Relaxed point defects in YLaO3 (Ibca)

Each is one defect in a periodic cell, named by the atoms that it adds and removes. Nearby atoms may have rearranged, and its site needn't be the most stable one. Unless it was free, the lattice is the bulk crystal's, which may come from another functional.

Y in place of one O atom (La16O47Y17, charge +3), loosely relaxed in r2SCAN:
80
Lattice="0 0 10.9502 -10.9592 0 0 0 -11.0923 0" pbc="T T T"
La -2.708 -10.799 0.008
Y -5.441 -8.302 0.044
La -8.267 -5.865 0.01
Y -0.016 -2.785 0.349
O -4.03 -7.002 1.229
O -9.384 -4.164 1.227
O -6.778 -1.966 1.238
O -1.62 -1.418 1.237
O -1.113 -9.379 1.295
O -9.909 -7.234 1.26
O -4.257 -3.674 1.269
O -6.972 -9.68 1.393
O -1.381 -4.245 1.655
O -9.624 -1.33 1.667
O -4.101 -9.748 1.869
O -6.887 -6.963 1.94
Y -8.65 -8.315 2.619
La -5.727 -0.461 2.572
Y -2.449 -8.335 2.663
La -5.204 -5.278 2.662
La -10.726 -5.471 2.781
Y -8.318 -2.814 2.761
Y -2.679 -2.791 2.761
La -0.294 -0.095 2.789
Y -5.585 -8.48 2.88
O -1.387 -6.837 3.835
O -6.86 -4.208 3.808
O -4.118 -1.413 3.817
O -9.619 -9.831 3.852
O -1.599 -9.673 4.239
O -4.446 -7.328 4.245
O -9.432 -6.987 4.228
O -9.788 -3.799 4.206
O -1.208 -1.786 4.203
O -7.097 -1.421 4.216
O -3.894 -4.182 4.257
Y -0.018 -8.34 5.182
Y -5.497 -2.797 5.162
La -8.205 -10.792 5.499
La -2.778 -5.898 5.512
La -8.234 -5.245 5.47
La -2.766 -0.336 5.471
Y -0.014 -2.784 5.876
Y -5.433 -8.304 6.166
O -1.648 -4.162 6.689
O -9.316 -1.403 6.687
O -3.8 -9.707 6.788
O -9.749 -9.351 6.789
O -1.205 -7.31 6.793
O -7.127 -6.942 6.761
O -6.717 -3.789 6.767
O -4.276 -1.786 6.772
O -6.826 -9.77 7.195
O -9.629 -4.244 7.151
O -1.348 -1.315 7.152
O -4.113 -6.864 7.257
Y -8.275 -8.318 8.206
Y -2.668 -8.344 8.223
La -5.821 -5.482 8.203
La -0.32 -5.534 8.221
Y -8.251 -2.791 8.209
Y -2.726 -2.776 8.204
La -5.165 -0.076 8.2
La -10.649 -0.022 8.209
O -1.329 -9.81 9.31
O -9.623 -6.85 9.297
O -4.147 -4.221 9.27
O -6.838 -1.335 9.279
O -4.244 -9.395 9.648
O -6.714 -7.258 9.661
O -7.142 -4.174 9.735
O -1.223 -3.799 9.66
O -9.758 -1.753 9.667
O -3.846 -1.396 9.739
O -9.306 -9.686 9.77
O -1.646 -6.964 9.761
Y -0.015 -8.326 10.523
Y -5.489 -2.794 10.504
La -2.751 -5.195 10.922
La -8.244 -0.374 10.94

Y in place of one O atom (La16O47Y17, charge +5), relaxed in r2SCAN:
80
Lattice="0 0 10.9502 -10.9592 0 0 0 -11.0923 0" pbc="T T T"
Y -5.492 -8.366 0.045
La -2.783 -5.213 0.02
La -8.264 -0.376 0.044
La -2.716 -10.779 0.064
La -8.263 -5.819 0.103
Y -0.036 -2.791 0.38
O -1.146 -9.38 1.341
O -9.938 -7.225 1.296
O -4.155 -7.022 1.262
O -9.4 -4.153 1.269
O -4.276 -3.642 1.288
O -6.777 -1.93 1.261
O -1.645 -1.42 1.255
O -6.972 -9.649 1.392
O -1.403 -4.266 1.697
O -9.633 -1.335 1.713
O -4.122 -9.751 1.924
O -6.992 -6.907 2.045
Y -8.681 -8.304 2.617
La -5.212 -5.24 2.673
La -5.733 -0.442 2.658
Y -2.462 -8.347 2.758
La -10.732 -5.47 2.828
Y -8.321 -2.827 2.793
Y -2.688 -2.793 2.79
La -0.325 -0.113 2.807
Y -5.603 -8.411 2.876
O -9.62 -9.865 3.857
O -1.34 -6.871 3.902
O -6.86 -4.218 3.864
O -4.124 -1.423 3.877
O -4.339 -7.321 4.236
O -1.207 -1.803 4.237
O -1.593 -9.687 4.307
O -9.41 -7.021 4.273
O -3.895 -4.191 4.277
O -9.757 -3.825 4.26
O -7.104 -1.446 4.252
O -6.385 -9.528 4.511
Y 0.001 -8.346 5.234
Y -5.498 -2.832 5.205
La -8.257 -10.825 5.399
La -2.712 -5.849 5.528
La -8.23 -5.278 5.502
La -2.746 -0.367 5.51
Y -10.949 -2.787 5.905
Y -5.283 -8.215 6.027
O -1.629 -4.142 6.729
O -9.298 -1.398 6.709
O -3.919 -9.729 6.812
O -9.582 -9.38 6.828
O -7.075 -7.168 6.802
O -6.71 -3.846 6.81
O -4.279 -1.795 6.82
O -1.164 -7.346 6.852
O -4.064 -6.828 7.246
O -9.619 -4.274 7.182
O -1.337 -1.31 7.189
La -5.809 -5.508 8.244
Y -8.261 -2.807 8.236
Y -2.709 -2.792 8.241
Y -2.666 -8.347 8.251
La -0.349 -5.509 8.271
La -5.096 -0.16 8.258
La -10.633 -0.029 8.253
Y -8.421 -8.169 8.354
O -6.869 -1.263 9.247
O -1.342 -9.816 9.347
O -4.163 -4.222 9.305
O -9.667 -6.8 9.376
O -4.284 -9.433 9.639
O -6.775 -7.282 9.689
O -1.253 -3.807 9.706
O -9.765 -1.758 9.699
O -3.88 -1.368 9.727
O -9.31 -9.648 9.809
O -1.694 -6.98 9.797
O -7.133 -4.168 9.77
Y -5.511 -2.793 10.535
Y -0.071 -8.323 10.593

Y in place of one O atom (La16O47Y17, charge -1, atomic moments summing to 1 μB), relaxed in r2SCAN:
80
Lattice="0 0 10.9502 -10.9592 0 0 0 -11.0923 0" pbc="T T T"
La -2.721 -10.782 0.005
La -2.714 -5.217 0.024
La -8.313 -0.344 0.049
Y -5.409 -8.308 0.272
Y -0.025 -2.794 0.41
O -6.944 -9.736 1.022
O -3.885 -6.933 1.193
O -9.343 -4.153 1.249
O -1.255 -9.302 1.27
O -9.82 -7.182 1.274
O -4.307 -3.827 1.3
O -6.678 -1.729 1.304
O -1.619 -1.399 1.256
O -6.819 -6.918 1.469
O -4.142 -9.775 1.612
O -1.325 -4.255 1.74
O -9.659 -1.387 1.732
Y -8.281 -8.467 2.25
La -5.752 -11.055 2.711
La -0.235 -11.03 2.745
Y -2.757 -8.313 2.656
La -5.282 -5.613 2.748
Y -8.213 -2.769 2.693
Y -2.753 -2.781 2.748
La -10.655 -5.57 2.831
O -1.37 -6.922 3.787
O -6.767 -4.117 3.778
O -4.158 -1.311 3.771
O -9.643 -9.336 3.909
O -1.866 -9.76 4.081
O -6.785 -9.215 4.09
O -4.263 -7.315 4.168
O -3.891 -4.171 4.248
O -9.724 -3.678 4.205
O -1.311 -1.926 4.216
O -7.089 -1.391 4.227
Y -5.403 -2.737 5.076
Y -0.414 -8.514 5.271
Y -8.342 -8.093 5.267
La -2.738 -5.855 5.447
La -8.297 -11.061 5.458
La -8.199 -4.846 5.524
La -2.633 -0.39 5.508
Y -5.284 -8.349 5.848
Y -0.03 -2.728 5.876
O -7.086 -6.89 6.585
O -3.827 -9.731 6.701
O -1.648 -4.174 6.711
O -9.63 -9.052 6.776
O -1.378 -7.337 6.818
O -6.632 -3.665 6.822
O -4.234 -1.775 6.777
O -9.241 -1.442 6.821
O -6.852 -9.702 7.011
O -4.167 -6.886 7.144
O -9.629 -4.139 7.269
O -1.309 -1.42 7.284
La -10.691 -11.017 8.134
La -0.27 -5.617 8.149
La -5.768 -5.494 8.183
Y -2.716 -2.822 8.248
La -5.201 -0.046 8.181
Y -2.743 -8.35 8.256
Y -8.158 -8.351 8.396
Y -8.251 -2.737 8.354
O -1.323 -9.787 9.303
O -9.586 -6.875 9.308
O -4.133 -4.26 9.299
O -6.829 -1.275 9.307
O -4.282 -9.393 9.602
O -6.62 -7.25 9.585
O -9.304 -9.69 9.681
O -1.619 -6.978 9.741
O -1.19 -3.84 9.689
O -9.799 -1.749 9.712
O -3.867 -1.417 9.729
O -7.067 -4.113 9.769
Y -10.954 -8.357 10.618
Y -5.462 -2.759 10.613
La -8.238 -5.811 10.927

Y in place of one O atom (La16O47Y17, charge -3, atomic moments summing to 1 μB), relaxed in r2SCAN:
80
Lattice="0 0 10.9502 -10.9592 0 0 0 -11.0923 0" pbc="T T T"
La -2.725 -10.794 0.017
La -2.704 -5.231 0.033
La -8.295 -0.325 0.051
Y -5.41 -8.318 0.263
Y -0.015 -2.797 0.412
O -6.929 -9.733 1.035
O -3.886 -6.943 1.198
O -9.34 -4.146 1.235
O -1.261 -9.307 1.278
O -9.833 -7.176 1.267
O -4.306 -3.847 1.292
O -6.671 -1.73 1.287
O -1.612 -1.41 1.259
O -6.798 -6.92 1.4
O -4.141 -9.783 1.612
O -1.311 -4.273 1.731
O -9.654 -1.375 1.718
Y -8.286 -8.439 2.263
Y -2.773 -8.323 2.668
Y -8.201 -2.758 2.67
Y -2.75 -2.821 2.748
La -5.74 -11.017 2.784
La -0.221 -11.022 2.76
La -5.342 -5.654 2.783
La -10.635 -5.592 2.878
O -4.16 -1.39 3.689
O -1.399 -6.932 3.774
O -6.739 -4.069 3.765
O -9.678 -9.305 3.907
O -1.863 -9.775 4.069
O -6.882 -9.156 4.08
O -4.274 -7.341 4.172
O -9.713 -3.616 4.198
O -1.319 -1.924 4.217
O -7.163 -1.38 4.172
O -3.898 -4.195 4.257
Y -5.422 -2.705 5.059
Y -8.381 -7.958 5.231
Y -0.424 -8.527 5.297
La -8.229 -11.001 5.482
La -2.748 -5.873 5.453
La -8.224 -4.819 5.498
La -2.693 -0.385 5.481
Y -5.287 -8.459 5.822
Y -0.031 -2.706 5.879
O -7.118 -6.902 6.633
O -1.655 -4.177 6.714
O -3.754 -9.727 6.801
O -9.624 -9.06 6.773
O -1.409 -7.342 6.834
O -6.647 -3.656 6.807
O -4.18 -1.865 6.782
O -9.22 -1.41 6.826
O -6.828 -9.69 7.1
O -4.186 -6.92 7.138
O -9.647 -4.098 7.297
O -1.306 -1.414 7.282
La -10.689 -10.989 8.101
La -0.249 -5.637 8.103
La -5.182 -0.078 8.136
La -5.763 -5.503 8.158
Y -2.696 -2.835 8.247
Y -2.751 -8.357 8.277
Y -8.149 -8.325 8.371
Y -8.248 -2.725 8.35
O -1.316 -9.798 9.335
O -9.586 -6.865 9.318
O -4.124 -4.281 9.297
O -6.813 -1.275 9.306
O -4.282 -9.416 9.621
O -6.604 -7.239 9.569
O -9.297 -9.681 9.668
O -1.178 -3.84 9.696
O -9.786 -1.743 9.716
O -3.855 -1.436 9.733
O -1.601 -6.98 9.757
O -7.06 -4.114 9.759
Y -10.946 -8.364 10.625
Y -5.456 -2.766 10.622
La -8.245 -5.803 10.926

Y in place of one O atom (La16O47Y17, charge +2, atomic moments summing to 0.5 μB), loosely relaxed in r2SCAN:
80
Lattice="0 0 10.9502 -10.9592 0 0 0 -11.0923 0" pbc="T T T"
La -2.73 -10.799 0.007
Y -5.478 -8.423 0.02
La -8.258 -5.876 0.026
Y -0.018 -2.781 0.339
O -9.403 -4.163 1.218
O -6.803 -2.033 1.227
O -1.621 -1.414 1.23
O -1.125 -9.377 1.293
O -9.911 -7.237 1.273
O -4.064 -7.046 1.307
O -4.245 -3.664 1.256
O -7.047 -9.643 1.591
O -1.394 -4.249 1.65
O -9.622 -1.316 1.657
O -4.119 -9.748 1.895
O -6.941 -6.9 1.954
La -5.7 -0.456 2.516
Y -8.647 -8.3 2.663
Y -2.473 -8.342 2.656
La -5.214 -5.259 2.654
Y -8.324 -2.808 2.748
La -10.738 -5.474 2.777
Y -2.679 -2.785 2.757
La -0.296 -0.086 2.779
Y -5.596 -8.415 2.894
O -1.403 -6.842 3.824
O -6.861 -4.188 3.815
O -4.124 -1.418 3.801
O -9.63 -9.833 3.88
O -1.6 -9.675 4.243
O -3.892 -4.164 4.248
O -9.792 -3.802 4.197
O -1.207 -1.781 4.192
O -7.098 -1.41 4.189
O -4.458 -7.265 4.287
O -9.474 -6.968 4.261
Y -0.029 -8.34 5.193
Y -5.501 -2.782 5.161
La -8.173 -10.787 5.481
La -2.781 -5.887 5.505
La -8.223 -5.265 5.462
La -2.797 -0.322 5.46
Y -0.009 -2.779 5.861
Y -5.429 -8.302 6.142
O -1.633 -4.154 6.676
O -9.305 -1.399 6.671
O -3.789 -9.699 6.794
O -9.75 -9.372 6.795
O -1.189 -7.288 6.788
O -7.126 -6.947 6.786
O -6.703 -3.817 6.764
O -4.288 -1.769 6.771
O -9.626 -4.254 7.128
O -1.346 -1.311 7.133
O -6.821 -9.775 7.182
O -4.106 -6.863 7.251
Y -8.269 -8.332 8.215
Y -2.647 -8.337 8.222
La -5.815 -5.51 8.225
La -0.306 -5.531 8.216
Y -8.245 -2.814 8.193
Y -2.73 -2.774 8.184
La -10.656 -0.039 8.217
La -5.171 -0.038 8.253
O -6.834 -1.407 9.208
O -1.304 -9.808 9.315
O -9.617 -6.861 9.296
O -4.141 -4.225 9.268
O -4.142 -9.294 9.615
O -6.725 -7.31 9.674
O -7.134 -4.196 9.735
O -1.228 -3.806 9.66
O -9.742 -1.769 9.659
O -3.788 -1.408 9.69
O -9.3 -9.704 9.782
O -1.624 -6.954 9.767
Y -0.006 -8.325 10.535
Y -5.475 -2.778 10.49
La -2.76 -5.212 10.923
La -8.19 -0.382 10.916

Y in place of one O atom (La16O47Y17, charge +4, atomic moments summing to 0.4 μB), loosely relaxed in r2SCAN:
80
Lattice="0 0 10.9502 -10.9592 0 0 0 -11.0923 0" pbc="T T T"
Y -5.497 -8.36 0.013
La -2.772 -5.22 0.018
La -8.239 -0.37 0.024
La -2.718 -10.791 0.067
La -8.27 -5.843 0.083
Y -0.023 -2.79 0.382
O -6.943 -9.636 1.33
O -1.132 -9.388 1.344
O -9.92 -7.25 1.313
O -4.144 -7.024 1.266
O -9.392 -4.154 1.27
O -4.258 -3.653 1.291
O -6.757 -1.926 1.281
O -1.624 -1.423 1.265
O -1.395 -4.265 1.698
O -9.616 -1.323 1.703
O -4.094 -9.763 1.944
O -6.985 -6.886 2.027
Y -8.641 -8.311 2.657
La -5.214 -5.22 2.673
La -5.761 -0.401 2.676
Y -5.561 -8.365 2.842
Y -2.441 -8.36 2.754
La -10.724 -5.475 2.828
Y -8.317 -2.812 2.794
Y -2.681 -2.787 2.791
La -0.297 -0.109 2.818
O -9.621 -9.846 3.877
O -1.357 -6.855 3.898
O -6.858 -4.199 3.857
O -4.13 -1.413 3.864
O -1.205 -1.802 4.239
O -1.583 -9.689 4.303
O -4.368 -7.329 4.273
O -9.413 -7.007 4.278
O -3.895 -4.185 4.279
O -9.767 -3.812 4.253
O -7.105 -1.431 4.273
O -6.473 -9.467 4.398
Y -0.003 -8.343 5.234
Y -5.497 -2.816 5.204
La -8.234 -10.802 5.468
La -2.754 -5.88 5.545
La -8.23 -5.26 5.505
La -2.745 -0.369 5.511
Y -10.958 -2.791 5.915
Y -5.384 -8.279 6.065
O -1.641 -4.16 6.732
O -9.314 -1.407 6.719
O -3.887 -9.741 6.79
O -9.674 -9.363 6.832
O -1.195 -7.333 6.841
O -7.121 -7.068 6.777
O -6.714 -3.821 6.807
O -4.272 -1.802 6.816
O -9.625 -4.27 7.186
O -1.345 -1.323 7.192
O -4.112 -6.876 7.256
Y -2.678 -8.363 8.242
La -5.818 -5.506 8.233
Y -8.258 -2.804 8.242
La -5.118 -0.139 8.25
Y -8.367 -8.233 8.309
La -0.341 -5.531 8.265
Y -2.716 -2.796 8.25
La -10.646 -0.031 8.255
O -1.346 -9.822 9.35
O -4.155 -4.237 9.307
O -6.839 -1.323 9.284
O -9.654 -6.833 9.361
O -4.258 -9.435 9.645
O -6.762 -7.252 9.68
O -1.238 -3.815 9.709
O -9.756 -1.759 9.701
O -9.331 -9.67 9.814
O -1.688 -6.985 9.793
O -7.138 -4.179 9.773
O -3.863 -1.389 9.758
Y -5.504 -2.795 10.538
Y -0.05 -8.333 10.584

Y in place of one O atom (La16O47Y17, charge -2, atomic moments summing to 1.5 μB), relaxed in r2SCAN:
80
Lattice="0 0 10.9502 -10.9592 0 0 0 -11.0923 0" pbc="T T T"
La -2.729 -10.787 0.015
La -2.708 -5.224 0.013
La -8.296 -0.342 0.047
Y -5.411 -8.314 0.28
Y -0.02 -2.792 0.402
O -6.943 -9.734 1.034
O -3.882 -6.936 1.193
O -9.352 -4.159 1.236
O -1.612 -1.407 1.25
O -1.26 -9.303 1.284
O -9.825 -7.178 1.279
O -4.301 -3.846 1.286
O -6.677 -1.744 1.288
O -6.818 -6.915 1.479
O -4.148 -9.774 1.625
O -1.319 -4.273 1.721
O -9.659 -1.388 1.714
Y -8.286 -8.472 2.261
Y -2.772 -8.318 2.67
Y -8.21 -2.77 2.668
Y -2.74 -2.804 2.74
La -5.739 -11.029 2.779
La -0.223 -11.029 2.759
La -10.661 -5.578 2.838
La -5.275 -5.613 2.751
O -4.161 -1.388 3.687
O -1.393 -6.919 3.803
O -6.769 -4.124 3.767
O -9.684 -9.313 3.915
O -1.864 -9.767 4.075
O -6.879 -9.13 4.069
O -4.279 -7.319 4.17
O -3.895 -4.182 4.25
O -9.739 -3.677 4.191
O -1.307 -1.902 4.205
O -7.16 -1.415 4.17
Y -5.421 -2.709 5.062
Y -0.438 -8.528 5.284
Y -8.394 -8.034 5.267
La -8.202 -11.041 5.49
La -2.764 -5.865 5.469
La -8.212 -4.822 5.521
La -2.702 -0.383 5.48
Y -5.278 -8.454 5.819
Y -0.03 -2.699 5.869
O -7.116 -6.876 6.592
O -1.628 -4.173 6.697
O -3.751 -9.723 6.801
O -9.623 -9.058 6.784
O -1.387 -7.315 6.834
O -6.64 -3.653 6.815
O -4.183 -1.866 6.774
O -9.226 -1.417 6.823
O -6.836 -9.664 7.088
O -4.184 -6.918 7.142
O -9.631 -4.11 7.266
O -1.306 -1.408 7.266
La -10.694 -10.991 8.106
La -0.256 -5.62 8.132
La -5.182 -0.068 8.137
La -5.765 -5.502 8.165
Y -2.698 -2.823 8.237
Y -2.745 -8.354 8.274
Y -8.148 -8.332 8.401
Y -8.247 -2.729 8.354
O -1.315 -9.792 9.338
O -9.58 -6.86 9.322
O -4.123 -4.273 9.283
O -6.814 -1.275 9.3
O -4.284 -9.401 9.628
O -6.608 -7.234 9.595
O -9.299 -9.682 9.68
O -1.174 -3.846 9.681
O -9.79 -1.748 9.709
O -3.852 -1.428 9.724
O -1.593 -6.972 9.757
O -7.062 -4.115 9.763
Y -10.951 -8.361 10.628
Y -5.456 -2.76 10.611
La -8.233 -5.808 10.935
